Relaxed structures from a DFT study of gaseous TaO(OH)3; name: trihydroxooxotantalum

They can include metastable forms and fragments. An ion may have rearranged or come apart. Learned potentials proposed many of the starting structures.

The neutral form of TaO(OH)3 (3 H, 4 O and 1 Ta atoms, singlet), relaxed in ωB97X-D3(BJ):
8
pbc="F F F"
Ta -0.006 0.054 -0.052
O -0.14 1.295 -1.236
O 1.461 -1.087 -0.501
H 2.071 -1.048 -1.239
O 0.296 0.849 1.661
H 0.37 1.77 1.911
O -1.625 -0.962 -0.015
H -2.427 -0.871 -0.53

The cation of TaO(OH)3 (3 H, 4 O and 1 Ta atoms, charge +1, doublet), relaxed in ωB97X-D3(BJ):
8
pbc="F F F"
Ta 0.074 0.145 -0.244
O 0.603 1.046 -1.845
O 1.172 -1.28 0.06
H 1.786 -2.011 0.167
O 0.244 1.391 1.078
H 0.279 1.906 1.889
O -1.635 -0.413 -0.553
H -2.522 -0.785 -0.551

The anion of TaO(OH)3 (3 H, 4 O and 1 Ta atoms, charge -1, doublet), relaxed in ωB97X-D3(BJ):
8
pbc="F F F"
Ta -0.102 0.116 0.072
O -1.34 1.301 -0.337
O 0.961 -1.165 -1.044
H 0.878 -1.246 -1.993
O 1.495 1.275 0.395
H 1.283 2.149 0.727
O -1.186 -1.362 0.873
H -1.99 -1.067 1.306
